Relaxed point defects in ZnHfN2 (Pna21)

Each is one defect in a periodic cell, named by the atoms that it adds and removes. Nearby atoms may have rearranged, and its site needn't be the most stable one. Unless it was free, the lattice is the bulk crystal's, which may come from another functional.

One interstitial N atom (Hf16N33Zn16, charge +2, atomic moments summing to 0.7 μB), loosely relaxed in r2SCAN:
65
Lattice="-5.9685 -6.7797 5.2878 5.9685 -6.7797 5.2878 -5.9685 6.7797 5.2878" pbc="T T T"
N 0.47 -2.536 2.088
Hf -0.535 -0.861 2.658
N -3.342 -2.705 4.1
N 2.527 -5.924 4.706
N -3.382 -5.845 4.733
N -0.497 -4.249 4.723
N -0.473 -0.823 4.737
N -3.398 0.869 4.7
N -3.632 -2.312 5.208
Hf -5.376 -5.923 5.279
Hf 0.567 -5.916 5.281
Hf 3.538 -4.261 5.3
Zn 0.528 -2.55 5.295
Hf -5.35 0.811 5.318
Hf -2.418 2.568 5.288
Zn -5.436 4.212 5.323
Hf -2.371 -4.264 5.428
Zn -5.846 -2.518 5.475
Zn -2.284 -0.517 5.494
N 0.439 -9.327 7.313
N -2.497 -7.652 7.347
N 3.496 -7.595 7.297
N -5.478 -5.972 7.32
N 0.51 -5.977 7.325
N 0.493 -2.536 7.342
N -2.483 2.564 7.344
N 3.482 -4.214 7.352
N -5.499 -2.532 7.443
N -2.506 -0.864 7.442
N -5.466 0.824 7.372
N -2.489 -4.185 7.509
Hf -3.524 -9.322 7.933
Hf -0.538 -7.639 7.926
Zn -3.508 -5.991 7.914
Zn 2.507 -5.935 7.935
Zn -6.471 -4.29 7.947
Zn -0.379 -4.247 7.942
Hf -0.499 -0.869 7.948
Zn -6.502 2.54 7.903
Hf -6.526 -0.827 7.96
Zn -3.49 0.896 7.962
Hf -3.544 -2.51 8.065
N -3.46 -6.024 9.939
N -0.444 -11.025 10.021
N -3.456 -9.374 9.994
N -0.486 -7.598 9.991
N -6.427 -4.291 9.99
N -0.328 -4.301 9.97
N -9.415 -2.537 9.99
N -6.455 -0.802 10.01
N -0.414 -0.84 9.99
N -3.442 -2.591 10.174
Hf -2.328 -4.398 10.357
Zn -5.641 -2.555 10.521
Zn -2.361 -0.735 10.508
Zn -2.504 -7.658 10.605
Hf -5.379 -5.932 10.612
Zn -8.456 -0.839 10.592
N -2.44 -4.301 12.39
Hf -3.507 -2.545 12.43
N -2.506 -7.636 12.651
N -5.448 -5.958 12.673
Hf -3.515 -9.311 13.22
Zn -3.423 -5.891 13.209
Zn -6.446 -4.244 13.249

One interstitial N atom (Hf16N33Zn16, charge -2, atomic moments summing to 0.7 μB), loosely relaxed in r2SCAN:
65
Lattice="-5.9685 -6.7797 5.2878 5.9685 -6.7797 5.2878 -5.9685 6.7797 5.2878" pbc="T T T"
N 0.499 -2.516 2.079
Hf -0.565 -0.863 2.61
N -3.516 -2.506 4.445
N 2.527 -5.875 4.696
N -0.497 -4.213 4.685
N -0.46 -0.824 4.661
N -3.383 0.856 4.661
Hf -2.536 -4.193 5.093
Hf -5.423 -5.95 5.195
Hf 0.539 -5.87 5.232
Zn 0.545 -2.546 5.223
Zn -2.484 -0.886 5.222
Hf 3.557 -4.217 5.258
Zn -5.446 -2.555 5.26
Hf -2.414 2.529 5.263
Zn -5.397 4.226 5.319
Hf -5.297 0.734 5.394
N -3.088 -4.23 7.005
N 0.706 -2.511 7.224
N 0.346 -9.311 7.348
N -2.529 -7.583 7.317
N 3.454 -7.596 7.302
N -5.552 -5.989 7.254
N 0.521 -5.938 7.288
N 3.507 -4.202 7.309
N -5.577 -2.493 7.324
N -2.594 -0.795 7.256
N -2.502 2.582 7.311
N -5.455 0.801 7.46
Hf 2.39 -9.296 7.667
Hf -3.503 -9.28 7.887
Hf -0.565 -7.592 7.9
Zn -3.576 -5.919 7.895
Zn 2.522 -5.91 7.913
Zn -6.424 -4.24 7.897
Hf -0.668 -1.141 7.944
Zn -3.44 0.876 7.939
Zn -6.485 2.553 7.867
Hf -3.548 -2.468 8.006
Hf -6.539 -0.842 7.961
Zn -0.127 -4.229 8.073
N -1.664 -3.142 8.481
N -9.448 0.855 9.843
N -3.403 -9.309 9.924
N -0.476 -7.598 9.942
N -3.434 -5.852 9.94
N -0.462 -11.046 9.956
N -6.428 -4.294 9.974
N -9.379 -2.539 9.982
N -0.489 -0.879 9.99
N -6.486 -0.784 10.018
N -0.204 -4.359 10.248
N -3.626 -2.507 10.168
Hf -2.316 -4.165 10.354
Zn -2.455 -7.559 10.528
Hf -5.401 -5.949 10.603
Zn -5.582 -2.542 10.591
Zn -8.478 -0.776 10.559
Zn -2.504 -0.826 10.556
N -2.474 -4.184 12.501
N -2.482 -7.569 12.562
N -5.561 -6.076 12.641
Zn -3.514 -5.899 13.09
Hf -3.414 -9.261 13.197
Zn -6.466 -4.306 13.192

One interstitial Zn atom (Hf16N32Zn17, charge +2), loosely relaxed in r2SCAN:
65
Lattice="-5.9685 -6.7797 5.2878 5.9685 -6.7797 5.2878 -5.9685 6.7797 5.2878" pbc="T T T"
N 0.492 -2.568 2.139
Hf -0.62 -0.854 2.511
Zn 0.756 -2.713 4.209
N -0.512 -0.958 4.603
N 2.497 -5.885 4.691
N -3.534 -2.609 4.701
N -3.505 0.827 4.661
N -0.536 -4.144 4.752
Hf 0.529 -5.886 5.249
Hf -2.551 -4.319 5.231
Hf -2.408 2.459 5.188
Hf 3.522 -4.21 5.274
Zn -5.54 -2.532 5.285
Zn -2.656 -0.848 5.263
Hf -5.442 0.86 5.324
Zn -5.517 4.215 5.304
Hf -5.435 -5.863 5.392
Zn -0.652 -2.403 6.012
N -2.45 2.479 7.217
N 0.412 -9.299 7.336
N -2.458 -7.546 7.273
N 0.458 -5.905 7.293
N -2.526 -4.207 7.29
N -5.522 -2.525 7.337
N -2.495 -0.884 7.331
N 3.357 -7.64 7.37
N -5.51 -5.932 7.431
N 3.392 -4.142 7.363
N -5.51 0.818 7.391
Hf -3.388 -9.308 7.611
N 0.322 -2.452 7.65
Zn -6.586 2.471 7.813
Hf 2.362 -9.322 7.924
Hf -0.538 -7.594 7.925
Zn 2.434 -5.904 7.903
Zn -6.497 -4.2 7.94
Hf -3.565 -2.542 7.924
Hf -6.562 -0.88 7.916
Zn -3.493 0.865 7.923
Zn -3.491 -5.946 7.958
Zn -0.563 -4.31 8.046
Hf -0.632 -0.724 8.187
N -3.303 -9.332 9.708
N -0.501 -11.035 9.982
N -0.502 -7.571 9.996
N -3.489 -5.947 9.994
N -6.399 -4.305 9.976
N -3.496 -2.573 9.979
N -6.439 -0.806 9.964
N -9.5 0.795 9.953
N -0.522 -4.257 10.075
N -9.438 -2.572 10.107
N -0.532 -0.777 10.261
Hf -5.45 -6.01 10.543
Zn -8.417 -0.806 10.529
Zn -2.506 -7.638 10.561
Hf -2.505 -4.265 10.588
Zn -5.505 -2.562 10.575
Zn -2.61 -0.841 10.626
N -2.574 -7.679 12.63
N -5.538 -5.992 12.607
N -2.579 -4.238 12.65
Zn -3.563 -5.981 13.193
Zn -6.467 -4.245 13.199
Hf -3.613 -9.282 13.311

One interstitial Zn atom (Hf16N32Zn17, charge +1, atomic moments summing to 0.7 μB), loosely relaxed in r2SCAN:
65
Lattice="-5.9685 -6.7797 5.2878 5.9685 -6.7797 5.2878 -5.9685 6.7797 5.2878" pbc="T T T"
N 0.474 -2.594 2.15
Hf -0.606 -0.854 2.465
Zn 0.6 -2.732 4.355
N -0.491 -4.38 4.561
N -3.575 -2.627 4.649
N -0.504 -0.905 4.554
N -3.504 0.844 4.649
N -3.474 -5.916 4.704
N 2.533 -5.922 4.664
Hf 0.558 -5.969 5.235
Zn -2.699 -0.865 5.165
Hf -2.421 2.481 5.204
Hf -2.425 -4.238 5.271
Hf 3.505 -4.232 5.284
Zn -5.543 -2.539 5.27
Hf -5.452 0.843 5.264
Zn -5.486 4.212 5.309
Hf -5.377 -5.801 5.442
Zn -0.865 -2.161 6.149
N -2.469 2.499 7.24
N 0.411 -9.301 7.314
N -2.494 -7.595 7.298
N 0.44 -5.904 7.296
N -5.498 -2.535 7.326
N -2.414 -0.878 7.327
N -5.465 0.755 7.309
N 3.348 -7.646 7.373
N -2.56 -4.265 7.359
N 3.386 -4.151 7.36
N -5.502 -5.899 7.464
Hf -3.445 -9.328 7.722
N 0.332 -2.348 7.686
Zn -6.561 2.403 7.784
Hf 2.363 -9.352 7.891
Hf -0.558 -7.607 7.903
Zn 2.426 -5.905 7.89
Hf -3.527 -2.536 7.896
Hf -6.544 -0.892 7.902
Zn -3.474 0.844 7.895
Zn -3.495 -5.967 7.979
Zn -6.505 -4.187 7.956
Zn -0.55 -4.246 7.975
Hf -0.598 -0.64 8.286
N -3.404 -9.361 9.799
N -0.517 -11.036 9.986
N -0.528 -7.597 9.964
N -3.491 -5.969 10.011
N -6.418 -4.296 9.985
N -0.5 -4.247 10.031
N -3.478 -2.571 9.951
N -6.443 -0.865 9.952
N -9.429 -2.56 10.076
N -0.483 -0.735 10.376
Hf -5.453 -6.002 10.541
Hf -2.486 -4.277 10.538
Zn -8.429 -0.797 10.547
Zn -2.528 -7.66 10.574
Zn -5.492 -2.582 10.558
Zn -2.593 -0.858 10.634
N -2.56 -7.662 12.638
N -5.519 -5.959 12.618
N -2.561 -4.244 12.583
Zn -3.539 -5.954 13.225
Zn -6.474 -4.227 13.204
Hf -3.611 -9.264 13.296

One interstitial Hf atom (Hf17N32Zn16, charge +4), loosely relaxed in r2SCAN:
65
Lattice="-5.9685 -6.7797 5.2878 5.9685 -6.7797 5.2878 -5.9685 6.7797 5.2878" pbc="T T T"
N 0.541 -2.552 2.162
Hf -0.558 -0.853 2.467
Hf -2.528 -4.489 4.31
Zn -2.696 -0.788 4.393
N -3.365 -2.665 4.495
Zn 0.706 -2.573 4.51
N -0.611 -0.993 4.624
N -3.492 0.921 4.627
N 2.493 -5.912 4.698
N -0.557 -4.113 4.814
Hf 3.56 -4.227 5.238
Hf -2.416 2.513 5.24
Hf 0.509 -5.868 5.262
Zn -5.389 -2.552 5.291
Hf -5.38 0.833 5.344
Zn -5.437 4.241 5.331
Hf -5.376 -5.797 5.506
Hf -1.447 -2.518 6.198
N -2.494 -7.523 7.293
N 0.432 -5.873 7.309
N 3.432 -4.126 7.297
N -2.477 2.495 7.29
N 0.326 -9.256 7.363
N -2.486 -3.982 7.367
N -5.442 -2.539 7.363
N -5.446 0.766 7.406
Hf 2.319 -9.275 7.534
N 3.355 -7.536 7.485
N 0.225 -2.382 7.473
N -2.418 -1.085 7.496
N -8.47 2.419 7.513
N -5.452 -5.918 7.555
Hf -3.39 -9.288 7.761
Zn 2.376 -5.742 7.838
Zn -6.304 2.5 7.76
Zn -3.395 -5.823 7.93
Zn -6.514 -4.182 7.943
Hf -6.546 -0.913 7.892
Zn -3.441 0.802 7.915
Hf -0.577 -7.548 7.965
Zn -0.528 -4.298 8.137
Hf -3.632 -2.564 8.287
Hf -0.57 -0.657 8.296
N -3.343 -9.328 9.82
N -9.598 0.641 9.845
N -6.459 -0.778 9.948
N -0.441 -11.021 9.995
N -0.441 -7.596 10.03
N -3.478 -5.964 9.998
N -6.419 -4.264 9.974
N -9.449 -2.576 9.996
N -0.46 -4.256 10.14
N -3.468 -2.647 10.446
N -0.505 -0.727 10.406
Zn -2.452 -7.653 10.543
Hf -5.486 -6.006 10.455
Zn -8.458 -0.85 10.546
Zn -5.669 -2.532 10.632
Hf -2.416 -4.407 10.705
Zn -2.548 -0.754 10.688
N -5.61 -5.96 12.516
N -2.553 -7.744 12.586
Zn -3.717 -6.222 13.049
Hf -3.651 -9.314 13.216
Zn -6.472 -4.233 13.232

One interstitial Hf atom (Hf17N32Zn16, charge +3, atomic moments summing to 0.8 μB), loosely relaxed in r2SCAN:
65
Lattice="-5.9685 -6.7797 5.2878 5.9685 -6.7797 5.2878 -5.9685 6.7797 5.2878" pbc="T T T"
N 0.536 -2.561 2.151
Hf -0.552 -0.858 2.462
Hf -2.508 -4.459 4.349
Zn -2.696 -0.761 4.405
N -3.385 -2.624 4.491
Zn 0.713 -2.574 4.568
N -0.603 -0.983 4.607
N -3.51 0.943 4.613
N 2.494 -5.904 4.707
N -0.515 -4.145 4.768
Hf 3.559 -4.223 5.244
Hf -2.416 2.513 5.245
Hf 0.513 -5.884 5.259
Zn -5.37 -2.546 5.292
Hf -5.394 0.842 5.337
Zn -5.443 4.23 5.32
Hf -5.384 -5.812 5.491
Hf -1.495 -2.499 6.164
N -2.498 -7.529 7.302
N 0.43 -5.895 7.306
N 3.429 -4.124 7.302
N -2.482 2.491 7.292
N 0.32 -9.271 7.367
N -2.498 -3.999 7.37
N -5.456 -2.54 7.363
N 0.259 -2.437 7.442
N -5.446 0.764 7.394
N 3.369 -7.534 7.477
N -5.451 -5.919 7.538
N -2.435 -1.056 7.541
N -8.472 2.436 7.528
Hf 2.32 -9.272 7.564
Hf -3.405 -9.293 7.758
Zn 2.375 -5.75 7.823
Zn -6.307 2.492 7.79
Zn -3.392 -5.812 7.928
Zn -6.509 -4.186 7.94
Hf -6.55 -0.909 7.888
Zn -3.435 0.786 7.922
Hf -0.579 -7.559 7.968
Zn -0.531 -4.293 8.094
Hf -3.631 -2.551 8.275
Hf -0.548 -0.703 8.261
N -3.334 -9.323 9.815
N -6.463 -0.795 9.941
N -9.581 0.656 9.865
N -0.442 -11.016 10.003
N -0.446 -7.595 10.031
N -3.477 -5.957 10.006
N -6.419 -4.272 9.974
N -9.442 -2.575 10.017
N -0.476 -4.255 10.118
N -3.484 -2.63 10.436
N -0.497 -0.743 10.386
Zn -2.454 -7.646 10.548
Hf -5.483 -6.009 10.465
Zn -5.655 -2.538 10.633
Zn -8.451 -0.843 10.555
Hf -2.423 -4.387 10.71
Zn -2.546 -0.76 10.674
N -5.599 -5.962 12.523
N -2.558 -7.736 12.588
Zn -3.703 -6.2 13.075
Hf -3.656 -9.312 13.229
Zn -6.479 -4.248 13.24

N in place of one Zn atom (Hf16N33Zn15, charge +1), loosely relaxed in r2SCAN:
64
Lattice="-5.9685 -6.7797 5.2878 5.9685 -6.7797 5.2878 -5.9685 6.7797 5.2878" pbc="T T T"
N 0.483 -2.527 2.053
Hf -0.537 -0.867 2.642
N -3.436 -5.945 4.699
N 2.563 -5.909 4.682
N -0.369 -4.298 4.661
N -3.157 -2.597 4.686
N -0.426 -0.78 4.703
N -3.441 0.873 4.674
Hf 0.57 -6.01 5.178
Hf -5.374 -5.914 5.242
Hf -2.323 -4.293 5.272
Hf 3.483 -4.226 5.316
Zn 0.49 -2.547 5.274
Zn -2.459 -0.814 5.25
Hf -5.419 0.926 5.272
Hf -2.438 2.539 5.265
Zn -5.474 4.265 5.289
N -5.663 -2.915 5.551
N -5.669 -2.763 6.903
N 0.463 -5.974 7.246
N 0.499 -9.256 7.341
N 3.47 -7.656 7.316
N -2.493 -7.641 7.317
N -5.466 -5.989 7.278
N -2.474 -4.191 7.339
N 3.381 -4.215 7.344
N 0.455 -2.496 7.331
N -2.543 -0.871 7.317
N -5.498 0.809 7.337
N -2.466 2.573 7.351
Hf -3.56 -2.548 7.748
Hf -6.549 -0.893 7.728
Hf -3.523 -9.299 7.92
Zn 2.439 -5.984 7.913
Zn -3.47 -5.945 7.914
Zn -6.569 -4.39 7.939
Zn -0.453 -4.242 7.909
Hf -0.582 -0.845 7.912
Zn -3.473 0.852 7.919
Zn -6.483 2.556 7.901
Hf 2.474 -9.317 7.98
Hf -0.55 -7.605 7.982
N -3.503 -2.536 9.795
N -6.44 -0.9 9.77
N -6.438 -4.241 9.947
N -3.456 -9.337 9.985
N -0.589 -7.406 10.007
N -3.488 -5.872 9.955
N -0.466 -4.181 9.957
N -9.441 -2.564 9.985
N -0.483 -0.77 9.966
N -0.367 -10.77 10.325
Zn -2.531 -7.566 10.545
Hf -2.447 -4.195 10.471
Zn -8.399 -0.867 10.542
Hf -5.41 -5.888 10.602
Zn -5.456 -2.536 10.562
Zn -2.503 -0.873 10.557
N -2.511 -4.195 12.539
N -2.545 -7.607 12.615
N -5.527 -5.891 12.703
Zn -6.439 -4.126 13.132
Hf -3.569 -9.284 13.222
Zn -3.474 -5.891 13.211

N in place of one Zn atom (Hf16N33Zn15, charge +3), loosely relaxed in r2SCAN:
64
Lattice="-5.9685 -6.7797 5.2878 5.9685 -6.7797 5.2878 -5.9685 6.7797 5.2878" pbc="T T T"
N 0.453 -2.521 2.023
Hf -0.524 -0.825 2.564
N -0.413 -0.769 4.635
N -3.459 -5.939 4.703
N 2.518 -5.907 4.695
N -0.356 -4.33 4.692
N -3.231 -2.604 4.695
N -3.432 0.859 4.703
Zn -2.409 -0.855 5.25
Hf -5.364 0.777 5.219
Hf -5.375 -5.758 5.25
Hf -2.327 -4.292 5.26
Hf 3.472 -4.217 5.259
Zn 0.425 -2.547 5.286
Hf -2.438 2.54 5.277
Zn -5.486 4.255 5.273
Hf 0.581 -5.99 5.365
N -6.04 -2.51 5.527
N -5.649 -2.495 6.85
N -5.476 0.81 7.243
N -2.484 -7.674 7.349
N 3.471 -7.652 7.307
N -5.439 -5.897 7.269
N -2.448 -4.192 7.325
N 3.399 -4.211 7.298
N -2.499 -0.865 7.314
N 0.457 -2.503 7.357
N -2.48 2.563 7.361
N 0.445 -6.087 7.482
Hf -3.542 -2.536 7.711
Hf -3.563 -9.32 7.89
Zn 2.493 -5.988 7.931
Zn -3.43 -5.932 7.885
Zn -6.58 -4.338 7.905
Zn -0.462 -4.25 7.942
Hf -6.567 -0.78 7.877
Hf -0.551 -0.82 7.943
Zn -3.483 0.822 7.928
Zn -6.449 2.549 7.905
Hf 2.503 -9.324 7.964
Hf -0.553 -7.803 7.96
N -3.463 -2.548 9.767
N -3.429 -5.902 9.949
N -6.447 -4.206 9.913
N -6.428 -0.83 9.898
N -3.516 -9.363 9.967
N -0.41 -4.315 9.991
N -9.441 -2.568 10
N -0.455 -0.673 10.007
N -0.379 -10.494 10.248
N -0.226 -8.126 10.153
Hf -5.412 -5.868 10.532
Hf -2.406 -4.206 10.476
Zn -5.405 -2.53 10.479
Zn -2.5 -0.861 10.54
Zn -8.442 -0.853 10.566
Zn -2.894 -7.633 10.674
N -2.476 -4.199 12.543
N -5.437 -2.531 12.536
N -2.542 -7.606 12.623
N -5.507 -5.888 12.628
Zn -6.457 -4.165 12.965
Hf -3.565 -9.3 13.24
Zn -3.487 -5.862 13.212

N in place of one Zn atom (Hf16N33Zn15, charge -1), loosely relaxed in r2SCAN:
64
Lattice="-5.9685 -6.7797 5.2878 5.9685 -6.7797 5.2878 -5.9685 6.7797 5.2878" pbc="T T T"
N 0.509 -2.549 2.035
Hf -0.545 -0.912 2.616
N -3.399 -5.895 4.67
N 2.559 -5.856 4.699
N -0.398 -4.267 4.665
N -3.256 -2.56 4.664
N -0.426 -0.822 4.662
N -3.409 0.862 4.654
Hf -5.376 -5.977 5.234
Hf 0.585 -5.959 5.211
Zn 0.558 -2.557 5.242
Hf -5.389 0.905 5.238
Hf -2.425 2.558 5.207
Hf -2.366 -4.24 5.272
Hf 3.663 -4.191 5.302
Zn -2.453 -0.838 5.252
Zn -5.436 4.239 5.26
N -6.601 -2.597 6.551
N -5.478 -2.674 7.137
N -2.503 2.579 7.249
N 0.47 -9.292 7.315
N 3.463 -7.66 7.297
N -2.489 -7.632 7.296
N -5.48 -6.014 7.316
N 0.474 -5.979 7.279
N -2.459 -4.176 7.349
N 0.479 -2.522 7.297
N -2.501 -0.838 7.316
N -5.462 0.852 7.29
N 3.416 -4.244 7.395
Hf -3.521 -2.502 7.839
Hf -6.561 -0.812 7.753
Hf -3.496 -9.31 7.897
Zn 2.453 -5.983 7.894
Zn -3.449 -5.925 7.884
Zn -0.451 -4.238 7.9
Hf -0.53 -0.841 7.878
Zn -3.449 0.882 7.933
Zn -6.465 2.548 7.9
Hf 2.441 -9.314 7.955
Hf -0.547 -7.63 7.971
Zn -6.621 -4.553 7.976
N -0.502 -11.299 9.824
N -6.422 -0.845 9.819
N -3.448 -5.863 9.926
N -6.409 -4.222 9.928
N -0.442 -4.204 9.947
N -9.419 -2.53 9.934
N -3.464 -2.527 9.869
N -0.452 -0.881 9.925
N -3.395 -9.321 9.952
N -0.555 -7.433 9.991
Hf -5.392 -5.909 10.522
Hf -2.414 -4.199 10.488
Zn -8.393 -0.822 10.512
Zn -2.46 -0.807 10.521
Zn -2.501 -7.562 10.558
Zn -5.46 -2.501 10.551
N -2.486 -4.168 12.543
N -2.61 -7.533 12.628
N -5.467 -5.957 12.552
Hf -3.534 -9.271 13.17
Zn -3.494 -5.846 13.206
Zn -6.45 -4.228 13.173

N in place of one Zn atom (Hf16N33Zn15, charge -3), loosely relaxed in r2SCAN:
64
Lattice="-5.9685 -6.7797 5.2878 5.9685 -6.7797 5.2878 -5.9685 6.7797 5.2878" pbc="T T T"
N 0.477 -2.537 2.069
Hf -0.552 -0.879 2.643
N -3.179 -2.636 4.567
N 2.529 -5.998 4.693
N -3.423 -5.943 4.667
N -0.397 -4.317 4.687
N -0.479 -0.844 4.69
N -3.349 0.873 4.674
Hf 0.571 -6.008 5.26
Hf -5.409 -5.928 5.252
Hf -2.372 -4.298 5.273
Hf 3.537 -4.295 5.25
Zn 0.483 -2.576 5.257
Zn -2.521 -0.9 5.274
Hf -5.35 0.884 5.271
Hf -2.424 2.555 5.291
Zn -5.432 4.271 5.298
N 0.504 -9.33 7.326
N -2.483 -7.689 7.32
N 3.472 -7.688 7.31
N -5.516 -5.991 7.308
N 0.512 -6.014 7.324
N -2.466 -4.282 7.348
N 3.467 -4.253 7.314
N 0.481 -2.546 7.308
N -2.493 -0.893 7.342
N -5.429 0.819 7.33
N -2.503 2.542 7.344
N -5.432 -2.612 7.545
Hf -6.455 -0.93 7.77
Hf 2.485 -9.401 7.872
Hf -3.519 -9.326 7.903
Zn -3.487 -6.002 7.904
Zn 2.516 -5.997 7.926
Zn -6.455 -4.252 7.891
Zn -0.449 -4.275 7.939
Hf -3.499 -2.596 7.942
Hf -0.535 -0.883 7.923
Zn -3.452 0.801 7.929
Zn -6.441 2.504 7.917
Hf -0.51 -7.647 8.082
N -0.562 -11.21 9.927
N -3.483 -9.381 9.946
N -1.177 -6.8 9.898
N -3.668 -5.879 9.916
N -6.434 -0.845 9.861
N -6.471 -4.214 9.981
N -0.358 -4.128 9.957
N -3.363 -2.677 10.011
N -9.407 -2.549 9.971
N -0.453 -0.844 9.965
N 0.03 -7.793 10.104
Hf -2.323 -4.417 10.483
Zn -5.432 -2.546 10.544
Zn -2.807 -7.599 10.607
Hf -5.52 -5.898 10.587
Zn -2.448 -0.919 10.556
Zn -8.384 -0.845 10.562
N -2.439 -4.322 12.534
N -2.525 -7.718 12.619
N -5.473 -5.987 12.643
Hf -3.531 -9.364 13.207
Zn -3.45 -5.988 13.21
Zn -6.42 -4.204 13.253

N in place of one Zn atom (Hf16N33Zn15, charge +2, atomic moments summing to 0.8 μB), loosely relaxed in r2SCAN:
64
Lattice="-5.9685 -6.7797 5.2878 5.9685 -6.7797 5.2878 -5.9685 6.7797 5.2878" pbc="T T T"
N 0.453 -2.521 2.028
Hf -0.524 -0.82 2.567
N -0.409 -0.769 4.637
N -3.458 -5.928 4.699
N 2.524 -5.904 4.697
N -0.354 -4.331 4.692
N -3.226 -2.594 4.69
N -3.437 0.859 4.707
Hf -5.383 -5.755 5.243
Zn -2.407 -0.845 5.249
Hf -5.376 0.75 5.221
Hf -2.332 -4.282 5.254
Hf 3.478 -4.208 5.289
Zn 0.452 -2.541 5.282
Hf -2.435 2.539 5.267
Zn -5.487 4.248 5.274
Hf 0.583 -5.999 5.352
N -6.04 -2.53 5.501
N -5.67 -2.512 6.878
N -5.475 0.8 7.244
N 0.528 -9.306 7.258
N -2.487 -7.675 7.346
N 3.471 -7.649 7.308
N -5.446 -5.896 7.267
N -2.457 -4.198 7.317
N 3.397 -4.204 7.327
N -2.507 -0.863 7.311
N -2.483 2.569 7.348
N 0.445 -2.506 7.355
N 0.446 -6.083 7.465
Hf -3.56 -2.537 7.692
Hf -3.561 -9.319 7.9
Zn 2.491 -5.979 7.936
Zn -3.44 -5.937 7.888
Zn -6.533 -4.266 7.89
Zn -0.467 -4.255 7.94
Hf -6.574 -0.804 7.866
Hf -0.559 -0.822 7.94
Zn -3.486 0.831 7.928
Zn -6.445 2.538 7.901
Hf 2.501 -9.322 7.965
Hf -0.549 -7.797 7.981
N -3.473 -2.548 9.757
N -6.436 -4.224 9.916
N -6.432 -0.84 9.895
N -3.503 -9.352 9.976
N -3.416 -5.91 9.954
N -0.418 -4.327 9.988
N -9.444 -2.566 9.993
N -0.461 -0.688 10
N -0.388 -10.561 10.205
N -0.347 -8.08 10.156
Hf -5.396 -5.879 10.548
Hf -2.413 -4.203 10.47
Zn -5.413 -2.539 10.494
Zn -2.501 -0.862 10.535
Zn -2.683 -7.635 10.619
Zn -8.446 -0.849 10.567
N -2.479 -4.196 12.54
N -2.553 -7.599 12.628
N -5.518 -5.883 12.643
Zn -6.462 -4.152 13.065
Hf -3.573 -9.289 13.233
Zn -3.491 -5.867 13.208

N in place of one Zn atom (Hf16N33Zn15, charge -2, atomic moments summing to 0.7 μB), loosely relaxed in r2SCAN:
64
Lattice="-5.9685 -6.7797 5.2878 5.9685 -6.7797 5.2878 -5.9685 6.7797 5.2878" pbc="T T T"
N 0.457 -2.555 2.05
Hf -0.574 -0.89 2.62
N 2.564 -5.964 4.694
N -3.452 -5.942 4.659
N -0.406 -4.278 4.671
N -3.185 -2.626 4.744
N -0.446 -0.839 4.662
N -3.375 0.909 4.7
Hf 0.603 -5.935 5.241
Hf -5.417 -5.937 5.275
Hf -2.364 -4.322 5.303
Hf 3.566 -4.275 5.265
Zn 0.482 -2.563 5.278
Zn -2.474 -0.84 5.275
Hf -5.346 0.838 5.344
Hf -2.396 2.563 5.28
Zn -5.464 4.209 5.281
N -2.541 -7.689 7.32
N -5.506 -5.99 7.339
N 0.507 -5.956 7.274
N 3.465 -4.242 7.326
N 0.448 -2.556 7.335
N -2.5 -0.849 7.329
N -2.512 2.559 7.332
N 3.415 -7.697 7.354
N -2.493 -4.278 7.364
N -5.478 0.775 7.394
N -5.537 -2.517 7.503
Hf -0.496 -7.691 7.792
Hf -3.556 -2.548 7.805
Hf -3.547 -9.335 7.924
Zn -3.479 -5.989 7.935
Zn 2.49 -5.963 7.942
Zn -0.493 -4.283 7.95
Zn -6.458 -4.235 7.878
Hf -0.553 -0.878 7.933
Zn -3.446 0.829 7.946
Zn -6.501 2.526 7.916
Hf 2.392 -9.343 8.043
Hf -6.541 -0.893 7.991
N 0.462 -7.804 9.691
N -0.844 -7.288 9.845
N -0.527 -11.188 9.926
N -3.41 -2.585 9.875
N -3.481 -9.375 9.974
N -3.484 -5.91 9.985
N -6.429 -4.271 9.954
N -0.428 -4.272 9.997
N -9.438 -2.573 9.95
N -0.466 -0.867 9.989
N -6.459 -0.829 10.067
Hf -2.415 -4.252 10.526
Zn -5.395 -2.599 10.502
Zn -2.664 -7.644 10.621
Hf -5.434 -5.929 10.553
Zn -8.493 -0.852 10.578
Zn -2.478 -0.9 10.577
N -5.481 -2.628 12.525
N -2.543 -7.674 12.642
N -5.485 -6.002 12.604
N -2.524 -4.199 12.59
Hf -3.551 -9.353 13.191
Zn -3.486 -5.935 13.203
Zn -6.443 -4.25 13.237

N in place of one Hf atom (Hf15N33Zn16, charge +1), loosely relaxed in r2SCAN:
64
Lattice="-5.9685 -6.7797 5.2878 5.9685 -6.7797 5.2878 -5.9685 6.7797 5.2878" pbc="T T T"
Hf -0.483 -0.814 1.944
N -0.402 -0.784 4.285
N 2.526 -5.916 4.685
N -0.503 -4.239 4.707
N -3.396 -2.514 4.723
N -3.433 0.851 4.715
N -4.032 -5.596 4.868
Zn 0.413 -2.442 5.216
Zn -2.28 -0.807 5.211
Zn -5.433 4.113 5.234
Hf 0.559 -5.887 5.284
Hf 3.665 -4.361 5.284
Hf -2.467 -4.229 5.275
Zn -5.348 -2.417 5.319
Hf -5.406 0.827 5.282
Hf -2.41 2.506 5.278
N -5.172 -5.283 5.487
N -5.371 -5.668 6.798
N -2.543 -7.677 7.344
N 3.444 -7.665 7.294
N 0.49 -5.965 7.335
N 3.477 -4.274 7.29
N -2.492 -4.19 7.302
N -5.507 -2.468 7.329
N 0.43 -2.468 7.336
N -5.485 0.818 7.349
N -5.439 4.187 7.304
N 0.482 -9.333 7.363
N -2.423 -0.851 7.357
N -2.415 2.581 7.376
Zn -3.458 -5.927 7.835
Hf 2.466 -9.307 7.934
Hf -0.548 -7.65 7.898
Zn 2.511 -5.981 7.95
Zn -6.466 -4.177 7.883
Zn -0.485 -4.218 7.908
Hf -3.516 -2.499 7.884
Hf -6.553 -0.822 7.948
Zn -3.442 0.836 7.899
Zn -6.473 2.566 7.93
Hf -3.528 -9.357 8.01
Hf -0.53 -0.845 8.186
N -3.482 -5.946 9.893
N -6.43 -4.302 9.905
N -9.411 -2.621 9.877
N -3.525 -2.626 9.934
N -0.482 -7.639 9.96
N -0.5 -4.336 9.962
N -6.494 -0.791 10.025
N -3.381 -9.44 10.079
N -0.152 -11.297 10.168
N -0.569 -0.982 10.265
Hf -5.45 -6.013 10.494
Hf -2.464 -4.284 10.541
Zn -2.588 -0.912 10.516
Zn -2.499 -7.624 10.579
Zn -5.482 -2.606 10.575
Zn -8.415 -1.085 10.649
N -5.543 -6.023 12.571
N -2.538 -4.254 12.629
N -2.559 -7.588 12.666
Hf -3.55 -9.334 13.097
Zn -3.635 -5.911 13.149
Zn -6.346 -4.309 13.202
